Relaxed surfaces of BaTb2O4 (C2/m)

Miller indices refer to the conventional cell with roughly a = 61.4 Å, b = 3.5 Å, c = 10.5 Å, beta = 98.1°. A slab's termination, or an adsorbate's site, needn't be the most stable one. Unless it was free, the lattice is the bulk crystal's, which may come from another functional.

A (100) slab (10 Ba, 40 O and 20 Tb atoms), relaxed in r2SCAN:
70
Lattice="3.4916 0 0 0 10.4927 0 0 0 45.0197" pbc="T T F"
O 0 3.881 8.034
Ba 0 1.512 8.656
O 1.746 6.998 8.854
Tb 1.746 4.745 9.042
Tb 0 8.289 9.175
O 1.746 9.938 9.299
O 1.746 2.631 10.248
O 0 5.143 10.737
O 0 8.503 11.295
Tb 1.746 10.043 11.714
Tb 0 3.158 11.778
Ba 1.746 6.529 12.159
O 0 0.889 12.34
O 1.746 3.735 13.084
O 1.746 9.059 13.773
O 0 6.178 14.512
Ba 1.746 1.33 14.675
Tb 1.746 4.767 15.12
Tb 0 8.415 15.088
O 0 3.242 15.565
O 0 10.434 16.217
O 1.746 8.005 16.644
O 1.746 4.717 17.377
Tb 0 3.189 17.812
Tb 1.746 10.025 17.773
Ba 0 6.629 18.236
O 1.746 1.764 18.392
O 0 9.4 19.073
O 0 4.162 19.887
O 1.746 7.017 20.565
Ba 0 1.373 20.715
Tb 1.746 4.786 21.181
Tb 0 8.432 21.16
O 1.746 9.954 21.6
O 1.746 2.749 22.28
O 0 5.194 22.739
O 0 8.482 23.42
Tb 0 3.158 23.839
Tb 1.746 10.004 23.86
Ba 1.746 6.57 24.305
O 0 0.926 24.455
O 1.746 3.781 25.133
O 1.746 9.036 25.947
O 0 6.179 26.628
Ba 1.746 1.314 26.784
Tb 1.746 4.754 27.208
Tb 0 8.411 27.247
O 0 3.226 27.642
O 0 10.431 28.376
O 1.746 8.002 28.802
O 1.746 4.701 29.455
Tb 0 3.176 29.9
Tb 1.746 10.02 29.932
Ba 0 6.613 30.345
O 1.746 1.765 30.508
O 0 9.376 31.246
O 0 4.209 31.936
O 1.746 7.054 32.68
Ba 0 1.414 32.861
Tb 1.746 4.785 33.242
Tb 0 8.393 33.305
O 1.746 9.933 33.724
O 1.746 2.8 34.282
O 0 5.312 34.772
O 0 8.498 35.721
Tb 1.746 10.147 35.845
Tb 0 3.198 35.977
O 0 0.945 36.166
Ba 1.746 6.432 36.363
O 1.746 4.062 36.986

A (11-2) slab (40 Ba, 160 O and 80 Tb atoms), relaxed in r2SCAN with the first 114 atoms held:
280
Lattice="12.604 0 0 -4.5864 30.4139 0 0 0 28.1343" pbc="T T F"
Ba 1.862 13.159 11.847
Tb 5.617 1.474 11.881
O 11.92 1.786 11.892
O 4.836 17.583 11.867
O -1.465 18.392 11.894
Tb 11.911 4.149 11.96
Tb 5.676 7.558 12.112
O 5.612 9.815 12.14
O 1.559 28.566 12.129
Tb -0.639 10.208 12.186
Ba 8.166 22.792 12.151
Ba 1.873 25.377 12.237
Tb 5.667 13.612 12.296
O -0.698 14.033 12.267
Tb 9.542 1.411 12.395
Tb -0.658 16.29 12.365
O 5.141 29.555 12.447
Tb 5.643 19.647 12.47
O 5.598 21.899 12.511
O 9.714 3.707 12.581
Tb 3.372 4.261 12.572
Tb -0.635 22.355 12.571
O -0.699 26.159 12.648
Tb 9.649 7.511 12.658
O 3.416 7.967 12.718
Tb 5.643 25.605 12.657
O 3.873 0.311 12.782
Tb 3.372 10.219 12.759
Tb -0.528 28.455 12.834
Tb 9.673 13.576 12.864
Tb 3.348 16.254 12.933
Ba 7.142 4.489 12.992
O 9.713 15.833 12.962
Tb -2.95 19.658 13.043
O 7.456 1.3 13.1
Ba 0.848 7.074 13.078
O 3.403 20.051 13.089
Tb 3.339 22.308 13.117
O 10.48 11.474 13.335
Tb -2.896 25.717 13.269
O -2.905 28.08 13.337
Tb 3.398 28.392 13.348
O 1.219 10.783 13.442
O 4.179 12.284 13.362
Ba 7.152 16.707 13.382
O 7.526 12.961 13.513
Ba 0.845 19.172 13.456
O 4.949 3.021 13.584
O 2.005 2.675 13.711
O -2.15 23.608 13.7
O 4.178 24.317 13.739
Ba 7.105 28.465 13.721
O -1.261 8.598 13.82
O 1.215 22.909 13.82
O 8.341 9.035 13.933
O 7.542 25.147 13.907
O 5.041 15.118 14.025
O 2.039 14.657 14.11
O -0.462 4.628 14.227
O -1.261 20.74 14.201
O 5.865 6.866 14.314
O 8.342 21.176 14.315
Ba -0.025 1.31 14.414
O 2.903 5.458 14.395
O 9.23 6.167 14.434
O 5.075 27.1 14.424
O -0.446 16.814 14.621
O 2.131 26.753 14.551
Ba 6.235 10.603 14.678
O 5.861 18.992 14.693
Tb 3.682 1.383 14.786
O 9.985 1.695 14.797
Ba -0.072 13.068 14.752
O 2.901 17.491 14.772
O 9.204 18.301 14.799
Tb 9.976 4.058 14.865
Tb 3.742 7.467 15.017
O 3.677 9.724 15.045
O -0.375 28.475 15.034
Tb 10.03 10.117 15.092
Ba 6.232 22.701 15.056
Ba -0.062 25.286 15.143
Tb 3.732 13.521 15.201
O 9.971 13.942 15.173
Tb 7.608 1.32 15.3
Tb 10.012 16.199 15.27
Tb 3.709 19.556 15.375
O 3.664 21.808 15.416
O 3.207 29.464 15.352
O 7.78 3.616 15.487
Tb 1.437 4.169 15.477
Tb -2.569 22.264 15.476
Tb 7.715 7.42 15.563
O 1.482 7.876 15.623
Tb 3.708 25.514 15.562
O -2.634 26.068 15.553
O 1.939 0.219 15.687
Tb 1.437 10.127 15.664
Tb -2.462 28.364 15.739
Tb 7.738 13.485 15.769
Tb 1.413 16.162 15.838
Ba 5.207 4.398 15.897
O 7.778 15.742 15.867
Tb 7.719 19.567 15.948
O 5.521 1.209 16.005
Ba 11.518 6.983 15.984
O 1.468 19.96 15.994
Tb 1.404 22.217 16.022
O 8.545 11.382 16.241
Tb 7.773 25.626 16.174
O 7.765 27.989 16.243
O 2.245 12.192 16.267
Ba 5.218 16.615 16.288
Tb 1.464 28.301 16.253
O 6.071 2.609 8.038
Ba 3.752 1.796 8.28
O -0.338 9.326 8.344
Ba 9.926 10.003 8.412
O 5.926 14.708 8.506
O 3.389 4.466 8.676
O -0.356 21.472 8.702
O 7.072 5.552 8.834
O 9.685 7.487 8.758
Ba 3.646 13.846 8.776
O 0.768 6.34 8.859
Ba -2.679 22.194 8.911
O 6.019 26.911 8.861
O 1.218 1.94 9.046
Ba 3.671 26.09 9.009
O 3.345 16.606 9.12
Tb 7.392 1.407 9.153
Tb 1.218 4.262 9.182
O 7.494 9.897 9.246
O 7.045 17.676 9.193
O 0.708 18.456 9.217
O -2.947 19.607 9.175
Tb 7.542 7.562 9.336
O 3.436 28.699 9.266
O 1.143 14.109 9.351
Tb 5.481 4.277 9.514
Tb 1.171 10.248 9.493
Tb 7.469 13.734 9.581
Tb 1.187 16.385 9.56
O 7.435 22.047 9.597
Tb 11.671 1.506 9.693
Tb -0.854 7.509 9.652
Tb 7.493 19.705 9.67
O 1.22 26.3 9.71
O 11.648 3.762 9.754
Ba 9.213 4.613 9.847
O 5.676 0.34 9.881
Ba 3.036 6.93 9.888
O 5.333 8.103 9.895
Tb 5.436 16.427 9.902
Tb 1.141 22.413 9.855
Tb 7.382 25.694 9.87
O 7.24 29.745 9.926
Tb 5.412 10.279 10.016
Tb -0.856 19.668 10.015
Tb 1.365 28.567 10.019
O 9.467 1.468 10.065
Tb -0.931 13.668 10.111
O -1.024 15.86 10.129
Ba 9.271 16.983 10.291
Ba 2.96 19.042 10.328
O 5.292 20.171 10.252
O 3.225 10.822 10.363
Tb 5.33 22.337 10.366
Tb 5.414 28.591 10.354
O -0.064 11.614 10.52
O 6.213 12.345 10.509
O 9.504 13.162 10.482
Tb -0.843 25.887 10.476
O -0.915 28.131 10.505
O -3.077 25.619 10.647
Ba -3.45 28.426 10.6
O 6.978 2.942 10.692
O 3.184 22.891 10.747
O 3.982 2.674 10.87
O -0.11 23.783 10.864
O 6.112 24.377 10.858
O 0.753 8.762 10.963
O 10.299 9.202 11.092
O 7.049 15.147 11.136
O 3.972 14.642 11.259
O 0.723 20.91 11.317
O 1.469 4.667 11.374
Ba 2.01 1.335 11.452
O 4.907 5.506 11.473
O 7.788 7.011 11.478
O -2.354 21.405 11.469
O 7.049 27.088 11.497
O 11.206 6.27 11.557
O 4.062 26.812 11.588
Ba 8.309 10.68 11.717
O 1.465 16.831 11.748
O 7.776 19.161 11.82
O -0.696 10.614 16.314
O 5.616 12.944 16.387
Ba -1.229 19.095 16.417
O 3.019 2.962 16.547
O 0.031 2.687 16.638
O 8.478 23.505 16.577
O 9.434 8.37 16.665
O -0.708 22.764 16.656
O 2.174 24.269 16.661
Ba 5.07 28.44 16.682
O 6.358 8.864 16.817
O 5.611 25.108 16.76
O 3.108 15.133 16.876
O 0.031 14.628 16.998
O 9.385 20.573 17.042
O 6.327 21.013 17.171
O 0.968 5.398 17.277
O 7.19 5.992 17.27
O 3.099 27.1 17.265
O 3.896 6.884 17.387
O 0.102 26.833 17.443
Ba 10.53 1.348 17.534
O 10.157 4.156 17.487
O 7.995 1.644 17.629
O 0.868 17.43 17.626
O 7.145 18.161 17.614
Tb 7.923 3.888 17.659
O -2.424 16.613 17.652
Tb 1.666 1.184 17.781
Tb 1.75 7.437 17.769
Ba 4.121 10.733 17.807
Ba 10.413 12.792 17.844
O 3.855 18.953 17.771
O 1.788 9.604 17.882
O 8.105 13.915 18.005
Tb 8.012 16.107 18.024
Tb 5.715 1.208 18.115
Tb 7.936 10.107 18.12
Tb 1.668 19.495 18.118
O -2.387 28.307 18.069
O 12.444 0.03 18.208
Tb 1.645 13.347 18.232
O 1.747 21.672 18.24
Ba 4.045 22.845 18.247
Tb -0.302 4.08 18.265
Tb 5.939 7.362 18.279
Ba -2.133 25.162 18.287
O 1.404 29.434 18.254
O 5.861 3.475 18.424
O 8.036 26.012 18.38
Tb 8.013 28.269 18.441
O -0.355 7.728 18.537
Tb -0.413 10.07 18.464
Tb 7.935 22.266 18.482
Tb 5.893 13.39 18.574
Tb -0.388 16.041 18.554
Tb 5.909 19.527 18.641
Tb 1.599 25.498 18.62
O 5.937 15.666 18.783
Tb -0.462 22.213 18.798
O 3.645 1.076 18.868
O 6.372 11.319 18.917
O 0.035 12.099 18.941
O -0.414 19.878 18.888
O 10.028 10.168 18.959
O 3.736 13.168 19.014
Tb 5.862 25.513 18.952
Tb -0.312 28.368 18.982
Ba 3.409 3.685 19.125
O 5.862 27.835 19.089
Ba 9.759 7.581 19.223
O 1.061 2.864 19.273
O 6.313 23.435 19.275
O 0.008 24.222 19.301
O 7.437 8.302 19.433
Ba 3.434 15.928 19.359
O -2.605 22.288 19.376
O 3.691 25.308 19.458
O 1.155 15.066 19.629
Ba -2.845 19.771 19.722
O 7.418 20.449 19.791
Ba 3.329 27.979 19.854
O 1.01 27.166 20.097

A (201) slab (20 Ba, 80 O and 40 Tb atoms), relaxed in r2SCAN:
140
Lattice="3.4916 0 0 1.7458 33.8278 0 0 0 35.6662" pbc="T T F"
O 1.746 8.016 7.933
O 3.492 11.25 8.278
Tb 3.492 7.019 8.827
Tb 1.746 10.066 8.846
O 1.746 22.44 8.983
Ba 3.491 13.303 9.56
O 1.746 18.456 9.713
Ba 3.492 24.191 9.719
O 1.746 26.416 9.672
O 3.492 29.812 9.655
O 1.746 15.447 9.93
Tb 3.492 17.053 9.897
O 3.491 3.021 10.032
O 1.746 6.112 10.135
O 3.492 8.814 10.105
Tb 1.746 20.741 10.076
Tb 3.492 27.614 10.358
Tb 1.746 30.648 10.649
Ba 3.491 0.592 10.874
Tb 1.746 3.948 10.946
O 1.746 11.418 10.905
O 3.492 20.629 11.415
O 3.492 32.268 11.411
O 1.746 28.783 11.683
Ba 1.746 8.138 11.8
O 3.492 16.833 12.024
O 1.746 23.367 11.997
O 1.746 1.991 12.265
O 3.492 13.81 12.266
O 3.492 26.347 12.296
Tb 3.492 11.468 12.436
Tb 1.746 15.207 12.396
O 3.491 4.455 12.738
Ba 1.746 18.841 12.83
Tb 3.492 22.316 13.091
Tb 1.746 25.366 13.223
O 3.492 9.371 13.437
Ba 3.491 28.747 13.638
Tb 3.491 2.363 13.743
Tb 3.492 32.462 13.726
O 3.492 0.084 13.841
O 1.746 11.786 13.952
O 1.746 30.91 14.056
Ba 1.746 5.683 14.245
O 1.746 21.31 14.213
O 3.492 24.126 14.384
O 1.746 15.7 14.583
O 3.492 18.845 14.798
O 1.746 26.829 15.031
Tb 1.746 9.78 15.143
O 1.746 2.498 15.286
Ba 3.492 13.268 15.412
Tb 3.492 16.799 15.713
O 3.492 5.07 16.037
O 1.746 7.675 15.959
Tb 1.746 19.936 16.036
O 3.491 32.337 16.092
Ba 1.746 23.368 16.299
O 3.492 10.305 16.392
O 3.491 29.297 16.44
Tb 1.746 30.74 16.371
Tb 3.492 26.957 16.513
Ba 3.492 0.471 16.619
O 1.746 17.829 16.898
O 3.492 21.028 17.024
Tb 1.746 3.884 17.122
Tb 3.492 7.064 17.289
O 1.746 12.619 17.336
O 3.492 15.339 17.407
O 3.492 24.975 17.582
O 1.746 27.265 18.084
O 3.492 3.074 18.26
O 1.746 5.793 18.33
Tb 3.492 11.348 18.377
Tb 1.746 14.528 18.544
O 1.746 31.212 18.642
O 1.746 0.583 18.769
Ba 3.491 17.941 19.047
O 1.746 22.943 19.226
Tb 1.746 25.283 19.153
O 3.492 8.107 19.274
Tb 3.492 21.501 19.295
Ba 3.492 28.872 19.367
O 3.492 13.342 19.629
O 1.746 19.903 19.574
Tb 3.492 32.304 19.63
O 1.746 10.737 19.707
Tb 3.492 1.613 19.954
Ba 3.492 5.144 20.254
O 1.746 15.914 20.381
Tb 1.746 8.633 20.523
O 3.492 25.411 20.636
O 1.746 33.395 20.868
O 1.746 2.712 21.083
O 1.746 28.115 21.282
Ba 1.746 12.729 21.421
O 3.492 30.93 21.453
O 3.492 21.33 21.61
O 1.746 6.627 21.715
O 3.492 18.328 21.825
Tb 3.492 16.05 21.923
Tb 1.746 19.778 21.941
Ba 1.746 23.493 22.028
O 3.492 9.042 22.23
Tb 3.492 26.874 22.444
Tb 1.746 29.924 22.575
Ba 3.491 33.399 22.836
O 3.492 13.957 22.928
Tb 3.492 6.944 23.23
Tb 1.746 3.205 23.27
O 3.492 4.602 23.4
O 1.746 16.421 23.401
O 1.746 25.893 23.371
O 3.492 1.579 23.642
O 3.492 28.873 23.669
Ba 1.746 10.274 23.866
O 3.492 23.457 23.983
O 1.746 19.973 24.256
O 1.746 31.611 24.251
Tb 1.746 14.465 24.721
O 1.746 6.995 24.761
Ba 3.492 17.82 24.792
Tb 3.492 21.592 25.017
Tb 1.746 24.626 25.308
O 1.746 12.3 25.532
O 3.492 9.598 25.562
O 3.492 15.391 25.634
Tb 3.492 31.499 25.59
O 1.746 2.965 25.737
Tb 3.492 1.359 25.769
Ba 1.745 28.049 25.947
O 1.746 22.428 26.011
O 3.492 25.824 25.994
O 3.492 33.784 25.953
Ba 3.492 5.109 26.106
O 3.491 29.8 26.683
Tb 1.746 8.346 26.82
Tb 3.492 11.393 26.839
O 3.492 7.162 27.388
O 1.746 10.396 27.733

A (40-1) slab (20 Ba, 80 O and 40 Tb atoms), relaxed in r2SCAN with the first 77 atoms held:
140
Lattice="3.4916 0 0 1.7458 34.6542 0 0 0 33.9545" pbc="T T F"
Tb 1.746 18.104 12.114
Ba 1.746 14.504 12.178
O 3.492 19.54 12.187
Ba 1.746 25.478 12.201
Tb 3.492 21.833 12.336
Tb 3.492 11.041 12.384
Tb 1.746 7.912 12.517
Ba 3.492 4.383 12.695
Tb 3.492 0.83 12.839
O 3.492 27.789 12.996
O 1.746 31.031 13.141
O 3.492 34.041 13.112
O 1.746 2.406 13.291
O 3.492 23.782 13.465
O 3.492 9.087 13.627
O 1.746 11.884 13.554
O 1.746 21.469 13.881
O 1.746 6.325 14.182
O 3.492 14.363 14.283
O 1.746 17.569 14.367
Tb 1.746 23.412 15.032
Ba 3.492 30.441 15.046
Ba 3.492 19.791 15.14
O 1.746 25.674 15.121
O 3.492 0.966 15.21
Tb 3.492 27.061 15.198
Tb 3.492 16.368 15.325
Tb 1.746 13.249 15.406
Tb 1.746 2.555 15.533
O 1.746 28.65 15.522
O 3.492 3.942 15.61
Ba 1.746 9.825 15.591
Tb 3.492 6.205 15.699
Ba 3.492 33.829 15.685
O 3.492 12.047 16.364
O 1.746 15.253 16.448
O 3.492 23.291 16.549
O 3.492 8.147 16.85
O 1.746 20.53 17.104
O 3.492 17.733 17.177
O 1.746 5.835 17.267
O 3.492 27.21 17.44
O 3.492 30.23 17.619
O 1.746 33.239 17.59
O 1.746 1.827 17.735
Tb 1.746 28.787 17.892
Ba 1.746 25.233 18.036
Tb 3.492 21.704 18.214
Tb 1.746 18.575 18.347
Tb 1.746 7.784 18.395
Ba 3.492 4.138 18.53
O 1.746 10.077 18.544
Tb 3.492 11.513 18.617
Ba 3.492 15.112 18.553
Tb 3.492 0.654 18.734
Tb 3.492 32.111 18.903
O 1.746 13.077 19.006
O 1.746 22.518 19.409
O 3.492 19.743 19.459
O 3.492 34.229 19.827
O 3.492 7.613 19.925
O 1.746 27.846 19.895
O 1.746 16.966 20.01
O 1.746 31.388 20.04
O 3.492 25.004 20.108
O 3.492 2.061 20.526
O 1.746 4.836 20.477
O 3.492 11.502 20.93
Tb 3.492 27.122 21.032
Tb 1.746 23.925 21.201
Tb 1.746 13.066 21.318
Ba 1.746 9.467 21.382
O 3.492 14.502 21.392
Ba 1.746 20.441 21.405
Tb 3.492 16.795 21.541
Tb 3.492 6.004 21.588
Tb 1.746 2.875 21.721
O 1.746 25.479 8.111
O 3.492 22.319 8.328
O 1.746 0.778 8.396
O 3.492 32.596 8.444
O 3.492 11.655 8.514
O 3.492 3.756 8.706
Ba 1.746 30.917 8.79
O 1.746 7.146 8.901
Tb 1.746 23.446 9.025
Tb 1.746 34.301 9.026
Tb 3.492 26.404 9.081
Ba 3.491 9.117 9.176
O 1.746 14.984 9.307
Tb 1.746 12.639 9.355
Ba 3.491 20.176 9.378
Tb 1.746 2.654 9.536
Tb 3.492 5.785 9.538
Tb 3.492 16.391 9.51
O 1.746 17.987 9.659
O 1.746 27.444 10.232
O 3.492 24.644 10.346
O 3.492 1.444 10.681
O 1.746 4.663 10.754
O 1.746 21.813 10.832
O 3.492 30.092 10.828
O 1.746 32.904 10.783
O 3.492 12.889 11.018
O 1.746 9.981 11.173
O 3.492 7.043 11.479
O 3.492 16.581 11.652
Tb 1.746 28.955 11.852
Tb 3.492 32.164 11.869
Ba 1.746 34.157 21.825
Tb 1.746 30.557 22.014
O 3.492 22.783 22.277
O 1.746 25.999 22.381
O 3.492 29.123 22.448
O 3.492 18.794 22.574
O 1.746 6.826 22.711
O 3.492 32.024 22.654
O 3.492 3.824 23.023
O 1.746 16.354 23.019
O 1.746 1.052 23.061
O 3.492 9.35 23.38
O 1.746 12.726 23.687
Ba 3.492 14.951 24.316
Tb 1.746 18.274 24.276
Tb 3.492 21.951 24.341
Ba 3.492 25.267 24.337
Tb 3.492 11.225 24.436
O 1.746 20.635 24.354
Tb 3.492 1.581 24.643
Tb 1.746 8.23 24.623
Tb 3.492 32.616 24.721
O 1.746 23.538 24.782
Ba 1.746 4.963 24.949
Ba 3.492 29.132 24.944
O 1.746 30.869 24.917
O 1.746 33.899 24.89
O 3.492 17.35 25.21
O 3.492 6.943 25.295
O 1.746 10.326 25.426
O 1.746 2.485 25.553

A (711) slab (40 Ba, 160 O and 80 Tb atoms), relaxed in r2SCAN with the first 124 atoms held:
280
Lattice="11.0583 0 0 -0.2665 33.0493 0 0 0 29.5493" pbc="T T F"
Ba 4.845 7.781 12.134
Ba 8.007 24.092 12.234
O 4.742 26.669 12.153
Tb 7.145 10.906 12.298
Tb 9.232 13.821 12.297
O 2.719 24.013 12.288
O -0.231 31.239 12.303
O 6.984 1.968 12.428
Tb 1.06 7.124 12.484
O 6.392 16.798 12.539
Ba 0.481 17.011 12.492
O 10.246 22.834 12.507
O 2.989 5.859 12.643
O 8.299 19.951 12.573
O 4.831 32.317 12.594
Tb 3.125 10.683 12.749
O 2.56 29.908 12.745
O 3.108 15.736 12.899
Ba 8.451 30.017 12.922
Tb 6.064 4.007 12.965
Tb 8.104 6.943 12.955
Ba 5.449 13.983 12.998
O 10.793 28.263 13.021
Tb 11.043 0.267 13.171
O 0.283 14.092 13.175
O 0.119 5.091 13.277
O 9.07 11.683 13.326
O 5.602 24.049 13.346
Tb 2.049 3.826 13.436
O 3.655 21.166 13.412
Ba 2.362 26.989 13.428
O 7.509 27.202 13.381
O 7.184 8.983 13.492
Tb 7.023 0.044 13.621
O 3.074 12.761 13.617
O 0.123 19.986 13.632
Tb 4.668 30.178 13.623
Ba 5.894 19.908 13.686
O 4.168 2.986 13.844
Ba 9.323 3.169 13.786
O 9.159 17.33 13.767
O 6.109 6.079 13.865
Tb 9.674 26.534 13.879
O 1.122 10.611 13.995
O 0.414 25.189 13.956
O 8.057 14.437 14.135
Tb 0.691 30.003 14.109
Tb 2.22 19.588 14.22
Tb 3.444 23.278 14.237
Ba 3.248 0.25 14.344
O 0.905 2.063 14.27
O 6.2 11.74 14.313
O 4.131 18.181 14.311
Tb 5.592 26.224 14.271
O 9.14 0.332 14.51
O 3.925 9.318 14.457
Ba 9.817 9.4 14.623
O 1.102 7.588 14.697
Tb 7.206 16.475 14.696
Tb 9.354 19.421 14.73
Tb 10.579 23.112 14.747
O 8.668 24.518 14.656
O 6.598 30.959 14.654
O 4.741 28.262 14.832
Tb 1.049 12.697 14.858
O 1.326 17.511 15.011
O 0.618 32.088 14.972
O 6.955 3.572 15.102
O 8.897 6.664 15.123
Tb 3.124 16.166 15.088
Ba 3.742 6.481 15.181
O 3.639 25.369 15.2
Tb 6.042 9.606 15.346
Tb 8.13 12.521 15.344
O 1.617 22.713 15.335
Ba 6.905 22.792 15.281
O 9.725 29.939 15.35
O 5.881 0.668 15.475
Tb -0.043 5.824 15.531
Ba 10.437 15.711 15.539
O 5.289 15.498 15.586
O 7.196 18.651 15.621
O 9.143 21.534 15.555
O 3.729 31.017 15.641
O 1.887 4.559 15.69
Tb 2.022 9.383 15.796
O 1.457 28.608 15.792
O 2.006 14.437 15.946
Tb 4.961 2.707 16.012
Tb 7.001 5.643 16.002
Ba 4.347 12.683 16.045
Ba 7.349 28.717 15.969
O 9.69 26.963 16.068
O 10.238 12.792 16.222
Tb 9.674 32.017 16.218
O 10.075 3.791 16.324
O 7.967 10.383 16.373
O 4.5 22.749 16.394
O 6.407 25.902 16.428
Tb 0.947 2.526 16.483
O 6.081 7.683 16.539
O 2.553 19.866 16.46
Ba 1.259 25.689 16.475
O 1.971 11.461 16.664
Ba 4.791 18.608 16.733
O 10.079 18.686 16.679
Tb 3.566 28.878 16.67
Tb 5.654 31.793 16.669
Ba 8.22 1.869 16.833
O 8.056 16.03 16.814
O 3.066 1.686 16.891
O 5.007 4.779 16.912
Tb 8.572 25.234 16.926
O 0.02 9.312 17.042
O 10.37 23.889 17.003
O 6.955 13.137 17.182
Tb 10.647 28.703 17.157
O 10.861 0.763 17.317
Tb 1.117 18.288 17.267
Tb 2.341 21.978 17.284
Tb 4.49 24.924 17.318
O 5.098 10.44 17.36
O 3.028 16.881 17.359
Ba 1.879 31.999 17.391
O 2.923 13.243 8.163
Ba 1.096 11.609 8.329
O 10.756 17.135 8.283
O 8.405 14.321 8.469
O 3.241 10.146 8.715
O 6.136 11.646 8.682
Tb 9.441 18.768 8.843
Ba 5.807 9.136 9.006
O 3.761 20.109 9
Tb 3.032 15.152 9.053
O 9.037 6.257 9.202
Tb 5.289 18.735 9.198
O 0.1 9.328 9.292
Tb 8.105 12.285 9.348
Tb 10.241 15.201 9.307
Ba 1.632 18.834 9.395
O 7.48 18.212 9.498
O 9.42 20.824 9.489
O 0.544 32.58 9.488
O 8.288 3.317 9.639
O 4.046 7.169 9.65
Tb 2.142 8.416 9.567
Tb 4.189 11.982 9.62
O 4.216 16.996 9.631
Ba 9.699 30.982 9.741
O 6.192 0.504 9.797
Ba 6.665 15.36 9.833
Tb 7.252 5.21 10.029
Tb 9.313 8.215 10.04
O 3.677 30.886 9.993
O 0.787 29.46 10.064
O 1.312 15.304 10.249
O 1.279 6.399 10.327
O 10.194 12.977 10.263
Ba 3.29 28.423 10.309
Tb 0.978 1.44 10.358
Ba 10.456 4.579 10.412
O 8.271 10.24 10.36
Ba 7.154 21.23 10.352
Tb 3.224 5.283 10.514
Tb 8.009 1.398 10.603
O 4.171 14.14 10.562
O 1.36 21.173 10.639
O 6.612 25.448 10.56
O 8.67 28.66 10.602
Tb 5.629 31.544 10.693
O 10.252 18.547 10.828
O 5.097 22.498 10.758
O 2.122 3.339 10.915
O 5.251 4.343 10.884
O 7.161 7.393 10.887
Tb 10.708 27.743 10.906
O 2.202 11.886 10.988
O 1.482 26.454 10.992
Tb 1.751 31.284 10.952
Ba 4.46 1.686 11.079
O 9.099 15.772 11.063
Tb 3.47 21.045 11.12
O 5.321 19.371 11.239
O 7.315 13.069 11.252
Tb 4.717 24.569 11.316
Tb 6.854 27.476 11.309
O 5.023 10.595 11.437
O 10.243 1.628 11.484
Ba 10.929 10.766 11.554
Tb 10.546 20.773 11.585
O 7.733 32.22 11.602
O 2.23 8.86 11.682
O 9.798 25.788 11.724
O 5.807 29.5 11.72
Tb 8.261 17.838 11.773
Tb 0.63 24.501 11.798
O 2.004 0.423 11.92
Tb 2.104 13.91 11.903
O 2.463 18.747 11.932
O 8.054 4.874 12.08
O 10.009 7.949 12.114
Tb 4.189 17.431 12.08
O 2.811 7.996 17.476
O 7.778 32.091 17.516
Tb 8.272 18.033 17.683
O 5.498 29.621 17.704
Tb 6.009 15.06 17.832
Tb 9.485 21.764 17.768
O 7.621 23.227 17.765
Ba 8.606 8.001 17.874
O 3.642 26.931 17.899
O 10.937 6.315 18.022
Tb -0.032 11.441 17.998
O 10.582 30.768 17.987
O 5.911 2.25 18.081
O 7.814 5.295 18.08
O 0.1 16.43 18.149
Tb 1.944 14.931 18.232
Tb 7.142 11.134 18.291
O 2.577 24 18.277
Tb 9.841 4.384 18.447
Tb 5.048 8.255 18.361
O 4.039 14.126 18.399
O 0.531 21.444 18.379
O 8.602 28.507 18.43
Ba 5.684 21.418 18.459
O 0.728 3.253 18.633
Ba 2.615 5.092 18.56
Tb 1.015 8.24 18.595
O 8.01 20.186 18.552
O 4.529 32.458 18.59
O 6.093 17.389 18.658
O 2.606 29.745 18.7
Ba 9.26 14.214 18.828
O 0.368 27.296 18.818
O 0.954 13.156 18.944
Tb 3.771 1.444 18.954
Tb 5.816 4.456 18.952
O 9.096 11.718 18.978
O 6.869 9.111 19.176
Ba 6.149 27.245 19.224
O 9.024 2.483 19.319
O 4.771 6.328 19.341
Ba 3.059 11.755 19.297
Tb 10.935 1.255 19.418
O 1.61 18.735 19.433
O 5.371 24.42 19.401
Tb 8.601 30.733 19.35
O 1.209 10.11 19.498
O 8.531 25.628 19.549
Tb 4.723 30.425 19.601
O 1.914 0.324 19.695
Tb 2.585 27.568 19.686
O 4.042 3.394 19.787
O 8.878 17.525 19.841
O 3.56 21.243 19.753
Ba 0.131 24.248 19.779
O 7 14.942 19.852
Ba 3.604 17.346 19.95
Tb 7.506 23.693 19.908
Ba 7.268 0.551 19.974
O 9.291 22.357 20.006
Tb 9.675 27.541 20
Tb 0.065 17.405 20.201
O 9.552 32.559 20.237
Tb 1.138 20.78 20.317
Tb 3.31 23.821 20.335
O 6.667 31.091 20.293
O 1.734 16.033 20.427
O 4.43 28.406 20.501
Tb 7.022 16.958 20.55
Ba 0.646 31.09 20.597
Tb 8.441 20.255 20.678
O 2.303 25.656 20.684
O 9.839 29.468 20.826
O 6.65 21.888 20.936
O 10.52 19.553 21.096
O 1.598 22.736 21.166
O 6.604 18.989 21.484
Ba 4.948 20.654 21.97
